Relaxed surfaces of HfScN2 (P-3m1)

Miller indices refer to the conventional cell with roughly a = 3.1 Å, c = 5.4 Å. A slab's termination, or an adsorbate's site, needn't be the most stable one. Unless it was free, the lattice is the bulk crystal's, which may come from another functional.

A (01-11) slab (12 Hf, 24 N and 12 Sc atoms), relaxed in r2SCAN:
48
Lattice="3.1649 0 0 0 12.2788 0 0 0 29.7156" pbc="T T F"
Sc 0 2.78 7.693
N 0 4.528 8.673
N 1.582 10.815 8.695
N 1.582 1.661 8.797
Hf 0 12.259 8.841
Hf 1.582 6.166 8.86
N 0 7.493 9.05
Sc 0 9.573 9.492
Sc 1.582 3.716 10.093
N 0 12.021 10.926
N 1.582 5.791 10.978
Hf 1.582 1.273 11.243
Hf 0 7.408 11.285
N 1.582 8.922 11.327
N 0 2.866 11.45
Sc 1.582 10.982 12.223
Sc 0 4.923 12.485
N 1.582 0.834 13.376
N 0 6.993 13.458
Hf 0 2.456 13.646
Hf 1.582 8.621 13.673
N 0 10.192 13.781
N 1.582 4.067 13.879
Sc 0 12.222 14.772
Sc 1.582 6.175 14.944
N 0 2.051 15.837
N 1.582 8.206 15.935
Hf 0 9.776 16.043
Hf 1.582 3.663 16.07
N 0 5.285 16.339
N 1.582 11.404 16.257
Sc 1.582 1.196 17.23
Sc 0 7.415 17.493
N 1.582 3.252 18.266
N 0 9.475 18.388
Hf 1.582 10.989 18.43
Hf 0 4.846 18.473
N 0 0.328 18.737
N 1.582 6.376 18.789
Sc 0 2.402 19.623
Sc 1.582 8.824 20.224
N 1.582 10.904 20.666
N 0 4.457 20.918
Hf 1.582 6.138 20.875
Hf 0 12.231 20.856
N 1.582 1.59 21.043
N 0 7.582 21.021
Sc 1.582 3.338 22.023

A (01-11) slab (6 Hf, 12 N and 6 Sc atoms), relaxed in r2SCAN with the first 8 atoms held:
24
Lattice="3.1649 0 0 -1.5825 6.1394 0 0 0 28.713" pbc="T T F"
Sc 0 4.905 12.405
N 1.582 0.849 13.408
Hf 0 2.447 13.632
N 1.582 4.046 13.855
Sc 1.582 6.129 14.858
N 0 2.073 15.86
Hf 1.582 3.671 16.084
N 0 5.269 16.308
Sc 0 2.645 7.69
N 0 4.496 8.62
Hf 1.583 6.036 8.718
N 1.583 1.598 8.871
Sc 1.583 3.678 10.043
N 1.582 5.776 10.906
Hf 1.583 1.206 11.162
N 0 2.808 11.423
Sc 1.583 1.289 17.441
N 1.582 3.315 18.344
Hf 0 4.841 18.45
N 0 0.262 18.727
Sc -0.001 2.686 20.281
N -0.001 4.728 20.639
Hf 1.582 6.097 20.826
N 1.582 1.489 21.031

A (0001) slab (6 Hf, 12 N and 6 Sc atoms), relaxed in r2SCAN:
24
Lattice="3.1649 0 0 0 5.4818 0 0 0 31.4807" pbc="T T F"
Sc 0 5.338 7.723
N 1.582 0.737 8.992
N 0 3.723 9.03
Hf 1.582 2.649 9.883
Hf 0 5.431 10.43
N 0 1.864 11.48
N 1.582 4.588 11.678
Sc 1.582 2.757 12.846
Sc 0 5.471 13.112
N 1.582 0.914 14.433
N 0 3.644 14.379
Hf 1.582 2.734 15.652
Hf 0 0.007 15.828
N 0 1.827 17.047
N 1.582 4.579 17.101
Sc 1.582 2.752 18.369
Sc 0 5.466 18.635
N 0 3.634 19.803
N 1.582 0.877 20
Hf 1.582 2.792 21.051
Hf 0 0.092 21.598
N 0 2.003 22.489
N 1.582 4.5 22.45
Sc 1.582 2.885 23.757

A (10-11) slab (12 Hf, 24 N and 12 Sc atoms), relaxed in r2SCAN:
48
Lattice="3.1649 0 0 0 12.2788 0 0 0 29.7156" pbc="T T F"
Hf 0 11.915 7.619
N 1.582 0.762 8.723
N 0 10.247 8.67
Sc 0 2.45 8.836
N 1.582 3.998 8.762
Sc 1.582 8.423 8.792
N 0 7.141 9.06
Hf 0 5.143 9.582
Hf 1.582 10.96 10.083
N 0 2.794 11.005
N 1.582 9.012 11.039
Sc 1.582 1.19 11.241
N 1.582 5.717 11.298
Sc 0 7.371 11.261
N 0 11.818 11.414
Hf 1.582 3.753 12.215
Hf 0 9.81 12.484
N 1.582 1.699 13.412
N 0 7.789 13.524
Sc 0 0.002 13.644
Sc 1.582 6.125 13.644
N 0 4.481 13.725
N 1.582 10.593 13.868
Hf 0 2.508 14.78
Hf 1.582 8.568 14.936
N 0 0.483 15.848
N 1.582 6.595 15.99
Sc 0 4.951 16.072
Sc 1.582 11.074 16.072
N 1.582 3.288 16.192
N 0 9.377 16.304
Hf 1.582 1.266 17.231
Hf 0 7.323 17.5
N 1.582 11.537 18.302
N 0 5.359 18.418
Sc 1.582 3.705 18.455
Sc 0 9.886 18.474
N 0 2.064 18.676
N 1.582 8.282 18.711
Hf 0 0.117 19.633
Hf 1.582 5.933 20.134
N 1.582 3.935 20.656
Sc 0 2.653 20.924
Sc 1.582 8.626 20.879
N 1.582 0.83 21.045
N 0 7.078 20.954
N 0 10.314 20.993
Hf 1.582 11.439 22.096

A (01-13) slab (14 Hf, 28 N and 14 Sc atoms), relaxed in r2SCAN:
56
Lattice="6.3299 0 0 -1.5825 9.889 0 0 0 25.6585" pbc="T T F"
Sc -0.02 1.263 7.686
N 1.579 8.831 7.856
N 4.745 8.971 7.913
Hf -0.005 7.627 8.346
Hf 3.169 7.639 8.35
Sc 1.519 3.988 8.953
Sc 4.8 3.955 9.018
N 1.578 6.079 8.992
N 4.739 6.083 8.985
N 1.467 1.471 9.214
N 4.855 1.477 9.224
Hf 3.165 0.223 9.454
Hf 4.748 9.822 9.968
N 0.009 8.36 10.36
N 3.148 8.364 10.357
N -0.008 3.805 10.638
N 3.165 3.774 10.623
Sc 0 6.083 10.624
Sc 3.153 6.052 10.598
Hf 1.587 2.346 11.241
Hf 4.735 2.284 11.325
N 3.162 0.801 11.815
N -0.027 0.763 11.98
Sc 1.565 8.426 11.972
N 1.586 6.086 12.244
Sc 4.739 8.305 12.183
N 4.742 6.053 12.282
Hf 0 4.558 12.829
Hf 3.165 4.558 12.829
N 4.744 3.031 13.414
N 1.588 3.063 13.376
Sc 1.591 0.811 13.476
Sc 4.765 0.691 13.687
N 0.027 8.353 13.679
N 3.168 8.316 13.843
Hf 1.595 6.832 14.333
Hf 4.743 6.77 14.417
Sc 0 3.033 15.035
N 0.008 5.311 15.02
N 3.165 5.342 15.035
Sc 3.177 3.065 15.061
N -0.009 0.756 15.298
N 3.182 0.752 15.301
Hf -0.001 9.184 15.69
Hf 3.165 8.894 16.204
N 1.475 7.64 16.434
N 4.863 7.645 16.445
Sc 1.53 5.161 16.64
N 1.591 3.033 16.674
N 4.752 3.037 16.667
Sc 4.811 5.129 16.705
Hf 0.005 1.489 17.312
Hf 3.161 1.477 17.308
N 1.585 0.145 17.745
N 4.751 0.286 17.803
Sc 0.02 7.853 17.972
